Relaxed structures from a DFT study of amorphous ScAl; melt-quenched

They can include metastable forms, forms that only their symmetry keeps from distorting, and reference structures, such as a clean host or a free molecule. Many lattices were held, and may come from another functional. Learned potentials proposed many of the starting structures, and made any amorphous part.

A cell of the glass (70 Al and 70 Sc atoms), relaxed in PBEsol with its volume free:
140
Lattice="14.1092 0 0 0 14.1092 0 0 0 14.1092" pbc="T T T"
Sc 11.926 9.65 0.026
Al 0.031 7.802 0.242
Sc 4.785 7.01 0.312
Sc 11.755 3.119 0.353
Al 9.222 9.451 0.422
Al 5.328 13.6 0.548
Al 2.234 6.426 0.812
Al 6.865 8.64 0.818
Al 12.063 0.246 0.97
Al 7.02 11.547 0.983
Sc 9.863 12.234 1.007
Al 0.258 1.948 1.12
Al 3.185 4.068 1.221
Sc 6.524 4.809 1.222
Sc 11.935 6.166 1.202
Sc 9.451 1.142 1.447
Sc 2.407 9.131 1.422
Al 2.264 0.296 1.585
Sc 8.89 6.818 1.638
Al 1.252 11.845 1.705
Al 9.298 3.957 1.772
Al 12.652 11.902 1.753
Sc 4.601 1.687 2.318
Al 13.483 4.073 2.534
Al 4.889 9.203 2.583
Al 7.201 2.466 2.695
Al 0.402 6.612 2.667
Sc 4.136 12.041 2.796
Sc 13.946 9.568 2.888
Sc 7.404 13.553 2.875
Al 11.801 1.867 2.984
Sc 10.815 9.905 2.997
Sc 7.651 9.887 3.181
Al 6.36 7.037 3.349
Sc 13.94 14.041 3.31
Sc 1.915 2.992 3.509
Sc 4.956 4.373 3.719
Sc 3.117 6.864 3.714
Al 12.134 7.365 3.811
Sc 10.662 13.257 3.755
Al 7.937 4.816 3.927
Sc 11.063 4.559 4.065
Sc 9.432 2.082 4.402
Al 1.391 11.837 4.418
Al 2.486 0.157 4.467
Al 2.616 9.545 4.526
Al 5.184 14.054 4.555
Sc 9.34 7.445 4.665
Al 12.839 11.585 4.721
Al 13.52 2.647 4.801
Al 6.254 11.721 4.964
Al 0.412 8.033 5.233
Al 3.976 2.193 5.317
Sc 0.202 5.234 5.261
Sc 5.321 8.943 5.411
Sc 6.827 2.369 5.527
Al 8.395 13.766 5.546
Sc 8.964 10.888 5.571
Al 11.802 0.99 5.728
Sc 11.727 9.242 6.016
Al 3.035 4.699 6.052
Al 11.663 6.254 6.223
Sc 3.652 11.917 6.182
Sc 5.787 5.742 6.377
Sc 0.225 13.605 6.513
Sc 8.926 4.817 6.552
Sc 1.282 2.457 6.891
Al 7.723 7.959 6.907
Sc 0.594 10.402 6.9
Sc 2.625 7.593 6.952
Sc 11.297 12.443 7.056
Sc 5.992 14.041 7.204
Al 3.039 0.337 7.373
Sc 12.251 3.656 7.403
Sc 9.516 1.654 7.466
Sc 6.44 10.693 7.72
Sc 4.553 2.75 7.901
Al 0.914 4.972 8.032
Sc 13.576 7.458 7.974
Al 8.594 12.883 7.986
Al 3.551 10.074 8.223
Al 9.543 10.159 8.209
Sc 10.208 7.313 8.328
Al 5.382 7.861 8.288
Al 12.303 0.804 8.419
Al 7.268 3.115 8.423
Al 1.9 12.339 8.579
Al 12.232 9.805 8.928
Sc 3.703 5.475 9.02
Al 9.797 4.242 9.089
Al 4.691 12.323 9.131
Al 7.744 8.657 9.492
Sc 7.278 5.8 9.638
Sc 13.418 12.481 9.581
Al 12.214 5.515 9.655
Al 3.243 8.139 9.85
Sc 0.716 1.009 9.906
Al 2.617 3.037 9.94
Sc 6.791 0.445 9.984
Sc 0.931 9.745 10.031
Al 10.708 11.829 9.96
Sc 9.843 0.337 10.108
Al 3.866 0.604 10.138
Al 1.168 6.678 10.156
Sc 7.843 11.579 10.284
Sc 11.629 2.732 10.714
Sc 5.332 3.226 10.744
Sc 0.239 4.121 10.807
Sc 5.495 9.545 10.788
Al 8.337 2.831 10.914
Al 9.924 6.217 10.94
Sc 10.034 9.098 11.02
Al 1.856 12.864 11.274
Al 5.007 6.769 11.389
Sc 12.944 7.726 11.575
Al 12.494 10.674 11.571
Al 3.064 10.504 11.738
Sc 5.181 12.375 11.94
Sc 2.998 4.896 12.331
Sc 11.741 13.6 12.301
Al 5.37 0.914 12.428
Al 12.008 5.088 12.449
Sc 7.665 7.549 12.483
Sc 2.349 7.895 12.486
Al 9.912 11.429 12.47
Al 13.715 1.955 12.58
Al 6.513 4.968 12.565
Al 7.421 10.472 12.747
Sc 2.51 1.558 12.794
Al 9.943 1.634 12.755
Sc 7.971 13.492 12.908
Sc 9.266 4.616 13.144
Al 10.445 7.32 13.258
Sc 0.669 10.453 13.278
Al 4.799 3.166 13.6
Sc 0.282 13.537 13.699
Sc 7.393 2.304 13.794
Al 2.918 12.512 13.815
Sc 0.326 4.626 13.982
Sc 4.74 10.211 14.009

A cell of the glass (70 Al and 70 Sc atoms), relaxed in PBEsol with its volume free:
140
Lattice="14.0967 0 0 0 14.0967 0 0 0 14.0967" pbc="T T T"
Sc 11.966 9.616 0.055
Sc 11.795 3.073 0.322
Sc 4.811 6.932 0.274
Al 0.118 7.722 0.252
Al 9.235 9.433 0.409
Al 5.266 13.735 0.542
Al 6.889 8.544 0.849
Al 2.731 3.515 0.944
Al 6.837 11.6 0.949
Al 12.027 0.217 0.989
Al 2.352 6.131 1.012
Al 0.326 1.978 1.061
Sc 6.798 4.978 1.118
Sc 9.758 12.206 1.053
Sc 11.979 6.151 1.172
Al 2.283 0.282 1.55
Sc 9.444 1.152 1.455
Sc 2.415 8.987 1.459
Al 1.26 11.784 1.69
Al 9.391 3.97 1.839
Sc 9.053 6.887 1.76
Al 12.616 11.892 1.781
Sc 4.573 1.659 2.397
Al 13.467 4.078 2.515
Al 4.923 9.249 2.562
Al 7.178 2.547 2.664
Al 0.411 6.635 2.701
Sc 4.152 12.076 2.773
Sc 13.935 9.561 2.9
Sc 7.323 13.605 2.856
Al 11.763 1.889 2.984
Sc 10.809 9.911 3.014
Sc 7.668 9.979 3.114
Sc 4.839 4.439 3.346
Al 6.358 7.062 3.318
Sc 13.941 14.07 3.27
Sc 1.886 3.104 3.543
Al 12.075 7.367 3.794
Sc 10.625 13.256 3.753
Al 7.901 4.848 3.94
Sc 3.098 6.926 3.861
Sc 11.066 4.567 4.132
Sc 9.387 2.087 4.397
Al 1.396 11.884 4.402
Al 2.478 0.229 4.45
Al 2.607 9.598 4.539
Al 12.83 11.612 4.712
Al 5.141 14.06 4.655
Al 13.501 2.666 4.8
Sc 9.296 7.497 4.753
Al 6.246 11.722 4.971
Al 3.994 2.34 5.228
Sc 0.15 5.272 5.263
Al 0.383 8.065 5.265
Sc 5.33 8.962 5.392
Sc 6.806 2.391 5.5
Al 8.331 13.741 5.536
Sc 8.966 10.88 5.571
Al 11.797 0.997 5.692
Al 2.986 4.736 6.008
Sc 11.748 9.261 6.029
Sc 5.679 5.774 6.185
Al 11.654 6.296 6.24
Sc 3.649 11.915 6.195
Sc 0.239 13.634 6.496
Sc 8.871 4.817 6.586
Sc 1.281 2.507 6.918
Sc 0.611 10.449 6.897
Sc 2.6 7.64 6.965
Al 7.667 7.803 6.989
Sc 11.288 12.455 7.057
Al 3.057 0.389 7.285
Sc 5.995 14.032 7.286
Sc 9.529 1.618 7.389
Sc 12.222 3.68 7.403
Sc 6.467 10.629 7.71
Sc 4.598 2.788 7.84
Al 0.891 5.019 8.014
Sc 13.553 7.477 8.023
Al 8.589 12.856 7.987
Al 9.553 10.159 8.227
Sc 10.193 7.314 8.339
Al 5.344 7.829 8.266
Al 3.548 10.085 8.257
Al 12.298 0.826 8.395
Al 7.298 2.964 8.468
Al 1.943 12.394 8.587
Al 12.215 9.83 8.948
Sc 3.665 5.47 8.967
Al 9.766 4.165 9.106
Al 4.771 12.228 9.248
Sc 7.212 5.73 9.542
Al 7.77 8.594 9.514
Sc 13.409 12.478 9.554
Al 12.145 5.531 9.665
Al 2.58 3.015 9.797
Sc 0.705 0.984 9.9
Al 3.246 8.127 9.864
Sc 6.793 0.402 10.018
Sc 0.913 9.726 9.999
Al 10.688 11.856 9.99
Sc 9.816 0.412 10.064
Al 3.868 0.566 10.07
Al 1.173 6.666 10.191
Sc 7.84 11.548 10.299
Sc 11.642 2.727 10.729
Sc 5.241 3.214 10.707
Sc 0.21 4.099 10.716
Sc 5.535 9.493 10.793
Al 9.832 6.186 10.945
Al 8.24 2.864 10.991
Sc 10.052 9.092 11.041
Al 1.831 12.836 11.277
Al 5.013 6.673 11.36
Sc 12.967 7.724 11.611
Al 3.101 10.495 11.614
Al 12.516 10.697 11.593
Sc 5.244 12.337 12.056
Sc 2.944 4.816 12.254
Sc 11.72 13.629 12.274
Al 5.39 0.96 12.383
Al 11.974 5.086 12.404
Al 13.757 1.941 12.54
Al 6.624 4.873 12.454
Sc 7.66 7.51 12.485
Sc 2.44 7.839 12.546
Al 9.942 11.408 12.511
Sc 2.566 1.516 12.741
Al 9.925 1.66 12.737
Al 7.435 10.452 12.78
Sc 8.001 13.5 12.884
Sc 9.311 4.602 13.217
Sc 0.751 10.387 13.248
Al 10.446 7.312 13.253
Al 4.841 3.247 13.682
Sc 0.266 13.499 13.702
Sc 7.388 2.282 13.822
Al 2.911 12.459 13.786
Sc 0.282 4.646 13.88
Sc 4.685 10.043 13.939

A cell of the glass (70 Al and 70 Sc atoms), relaxed in PBEsol with its volume free:
140
Lattice="14.1136 0 0 0 14.1136 0 0 0 14.1136" pbc="T T T"
Sc 7.994 0.802 0.127
Sc 5.007 1.36 0.145
Sc 3.183 6.262 0.108
Sc 9.792 10.131 0.218
Sc 12.43 3.789 0.293
Sc 3.366 10.148 0.369
Al 10.141 13.228 0.359
Sc 5.691 12.101 0.502
Al 2.858 3.252 0.684
Sc 6.326 9.19 0.835
Al 12.603 9.262 0.783
Sc 12.728 0.397 0.875
Sc 9.108 4.537 0.864
Al 12.132 11.745 0.993
Sc 11.572 6.686 1.063
Al 5.206 4.347 1.239
Al 0.819 5.146 1.21
Sc 1.018 8.211 1.215
Al 8.661 7.542 1.302
Sc 0.82 11.968 1.376
Al 10.501 1.968 1.798
Al 8.179 12.102 1.806
Sc 2.043 0.66 1.873
Al 7.074 2.601 2.048
Al 6.134 0 2.354
Al 3.852 7.99 2.372
Al 3.548 12.351 2.376
Sc 13.925 2.673 2.673
Al 11.161 4.284 2.757
Sc 6.412 6.593 2.912
Al 10.892 9.744 2.934
Al 4.325 2.138 2.963
Al 8.706 0.616 3.113
Sc 3.251 4.981 3.094
Sc 2.138 10.02 3.337
Sc 10.664 12.761 3.304
Al 13.054 8.212 3.366
Sc 8.084 9.539 3.413
Sc 13.464 5.414 3.578
Al 13.703 14.07 3.555
Al 1.456 7.071 3.696
Sc 10.309 6.858 3.861
Sc 5.07 10.432 4.028
Sc 13.248 11.218 3.951
Al 5.902 4.046 4.071
Sc 8.839 3.513 4.17
Al 6.67 1.512 4.597
Sc 11.564 1.702 4.624
Sc 1.894 1.782 4.612
Sc 7.353 12.573 4.602
Sc 4.443 13.844 4.642
Sc 1.718 12.683 4.759
Al 11.421 4.558 5.344
Sc 3.446 7.869 5.31
Al 9.633 10.949 5.348
Al 6.35 8.049 5.363
Al 0.572 8.942 5.388
Al 8.025 5.938 5.538
Al 13.776 3.353 5.558
Sc 2.009 4.964 5.73
Sc 9.048 0.63 5.929
Sc 11.903 9.223 5.941
Al 9.093 8.355 5.97
Sc 4.295 2.493 6.056
Al 2.724 10.468 6.219
Sc 5.209 5.619 6.273
Sc 13.397 6.434 6.448
Al 7.167 10.193 6.485
Sc 13.87 0.352 6.56
Sc 11.485 12.445 6.702
Al 14.11 11.176 6.814
Al 9.934 3.237 6.943
Sc 7.039 3.361 6.879
Al 2.756 0.098 7.015
Al 6.446 0.48 7.107
Sc 5.066 12.134 7.086
Al 1.598 2.592 7.325
Sc 10.416 6.218 7.389
Al 8.294 12.402 7.409
Al 11.127 0.988 7.623
Al 3.148 6.597 7.865
Sc 4.627 9.114 7.864
Sc 1.123 8.58 8.114
Sc 7.443 7.511 8.174
Al 1.03 5.227 8.332
Sc 9.993 9.897 8.299
Sc 13.055 3.009 8.354
Al 12.287 8.09 8.722
Sc 2.07 11.825 8.666
Sc 3.621 3.809 8.796
Sc 8.47 1.777 8.978
Al 8.392 4.85 8.958
Al 5.258 5.915 9.294
Al 12.758 13.982 9.283
Sc 4.555 0.666 9.39
Sc 1.424 0.771 9.465
Sc 7.339 10.539 9.514
Sc 9.962 12.95 9.518
Sc 12.723 10.876 9.583
Al 6.272 3.44 9.728
Al 10.823 4.162 9.7
Al 7.014 13.405 9.701
Al 4.724 11.648 9.821
Al 1.226 3.495 10.248
Sc 13.161 5.721 10.192
Sc 9.857 7.041 10.23
Al 10.938 1.553 10.349
Al 5.748 8.335 10.313
Al 2.995 9.315 10.334
Sc 2.48 6.383 10.738
Al 0.097 8.42 10.761
Al 0.239 12.792 10.882
Al 7.221 6.075 11.083
Al 10.063 10.579 11.198
Al 8.955 0.509 11.582
Al 6.461 1.579 11.604
Sc 13.338 2.106 11.679
Sc 8.844 3.602 11.744
Sc 2.671 11.83 11.755
Sc 4.648 4.32 11.986
Al 5.181 13.378 12.033
Sc 7.872 8.915 12.135
Sc 11.708 13.036 12.101
Sc 2.767 1.625 12.154
Sc 11.682 8.429 12.174
Al 5.487 10.581 12.186
Al 11.331 5.33 12.346
Sc 7.99 12.128 12.485
Al 4.573 7.993 12.576
Al 1.417 4.332 12.69
Al 1.956 8.576 12.663
Sc 13.971 10.668 12.794
Sc 13.932 6.635 13.05
Al 9.28 6.694 13.016
Al 10.754 1.718 13.21
Al 0.709 13.773 13.19
Al 6.878 3.414 13.626
Sc 6.506 6.3 13.81
Al 3.175 13.209 14.02
Al 0.598 2.187 14.081

A cell of the glass (70 Al and 70 Sc atoms), relaxed in PBEsol with its volume free:
140
Lattice="14.1017 0 0 0 14.1017 0 0 0 14.1017" pbc="T T T"
Al 1.893 3.407 0.015
Al 5.011 5.154 0.169
Sc 11.774 8.4 0.164
Al 9.095 2.531 0.278
Sc 11.005 11.691 0.367
Al 7.645 5.066 0.632
Sc 2.27 9.958 0.592
Sc 5.353 11.321 0.627
Al 2.866 12.762 0.741
Sc 12.667 0.142 0.83
Sc 2.556 6.252 0.758
Al 4.995 0.118 0.858
Al 13.46 2.745 0.871
Sc 10.502 5.273 0.916
Al 4.465 8.385 1.226
Al 9.259 8.157 1.402
Al 0.373 12.137 1.418
Sc 1.55 1.048 1.533
Al 6.874 9.13 1.744
Sc 4.068 3.022 1.949
Sc 9.58 0.075 1.986
Al 8.525 11.236 1.958
Al 11.019 2.579 2.051
Al 0.037 6.832 2.098
Al 1.205 3.91 2.393
Sc 13.718 9.67 2.381
Al 6.328 1.35 2.613
Al 12.692 4.652 2.632
Sc 5.803 6.36 2.7
Al 10.837 9.995 2.793
Sc 8.186 3.36 2.973
Al 3.039 11.292 2.99
Al 12.312 12.326 3.033
Al 8.796 6.16 3.055
Al 3.746 0.004 3.246
Sc 11.489 7.285 3.305
Sc 6.32 12.574 3.261
Sc 2.524 8.012 3.428
Sc 13.242 1.959 3.766
Al 3.246 5.206 3.778
Sc 0.98 13.402 3.907
Sc 5.13 9.531 3.994
Sc 8.394 9.019 4.127
Al 5.651 3.772 4.325
Al 8.017 0.517 4.398
Al 10.391 1.44 4.416
Sc 9.699 12.21 4.474
Sc 2.35 2.323 4.593
Sc 10.671 4.401 4.597
Al 13.98 7.981 4.644
Sc 0.489 5.132 4.732
Sc 5.395 1.022 5.315
Sc 7.361 5.952 5.35
Sc 1.416 10.257 5.332
Al 4.616 6.955 5.405
Al 12.421 13.537 5.362
Sc 12.19 10.34 5.494
Sc 3.897 12.206 5.533
Al 6.89 11.188 5.656
Al 9.917 7.174 5.796
Al 12.357 6.359 6.015
Sc 8.095 2.92 6.114
Al 0.032 1.201 6.415
Al 12.818 3.628 6.43
Al 6.562 8.615 6.401
Sc 1.971 6.964 6.536
Al 1.051 12.755 6.544
Sc 3.936 4.309 6.635
Al 3.764 9.388 6.761
Sc 9.241 9.918 6.966
Sc 8.043 13.425 6.985
Sc 11.14 1.409 7.12
Al 10.776 12.377 7.107
Al 1.292 3.657 7.191
Sc 2.733 0.773 7.337
Al 13.536 8.379 7.436
Al 6.549 4.843 7.673
Al 5.25 13.304 7.654
Sc 10.446 4.579 7.844
Al 0.042 10.805 7.878
Sc 5.723 2.02 8.233
Sc 8.257 7.109 8.167
Al 11.085 7.797 8.261
Sc 13.638 5.684 8.447
Sc 4.957 7.277 8.386
Sc 6.035 10.619 8.407
Al 8.712 1.584 8.539
Sc 2.756 11.68 8.547
Sc 13.169 13.418 8.466
Sc 1.729 8.663 9.101
Sc 13.474 2.406 9.153
Al 8.627 11.475 9.214
Sc 2.458 5.633 9.3
Sc 11.634 10.7 9.305
Al 10.25 13.634 9.426
Sc 2.493 2.582 9.726
Al 4.951 4.541 9.682
Sc 7.904 3.832 9.775
Sc 7.107 13.791 9.864
Sc 4.099 14.014 10.076
Al 10.709 2.148 10.222
Al 10.095 6.236 10.167
Al 4.079 9.669 10.225
Al 0.342 11.277 10.429
Al 1.293 13.953 10.357
Al 11.983 4.427 10.517
Sc 9.261 8.986 10.495
Al 7.445 6.463 10.818
Al 6.447 8.779 10.787
Sc 13.07 8.001 10.921
Al 0.491 4.331 10.987
Al 5.438 2.214 11.102
Sc 4.328 6.944 11.541
Sc 6.398 11.441 11.495
Sc 12.437 13.355 11.573
Al 9.415 12.222 11.685
Sc 8.372 1.413 11.818
Al 1.534 6.541 11.892
Al 1.901 9.198 11.92
Sc 3.034 11.835 12.016
Sc 3.376 4.219 12.069
Al 6.34 4.553 12.132
Al 11.251 10.148 12.087
Sc 0.267 1.87 12.28
Sc 9.215 4.411 12.255
Al 5.662 13.98 12.443
Al 11.525 6.09 12.464
Sc 3.15 1.078 12.896
Sc 11.574 2.792 12.943
Al 4.598 9.501 12.851
Al 9.335 7.261 12.975
Sc 13.783 10.654 13.17
Al 0.801 13.347 13.187
Al 10.376 0.156 13.34
Sc 8.381 10.016 13.386
Sc 6.605 7.464 13.495
Sc 13.79 5.221 13.761
Al 0.4 7.978 13.822
Sc 6.304 2.426 13.993
Sc 7.784 13.115 13.991
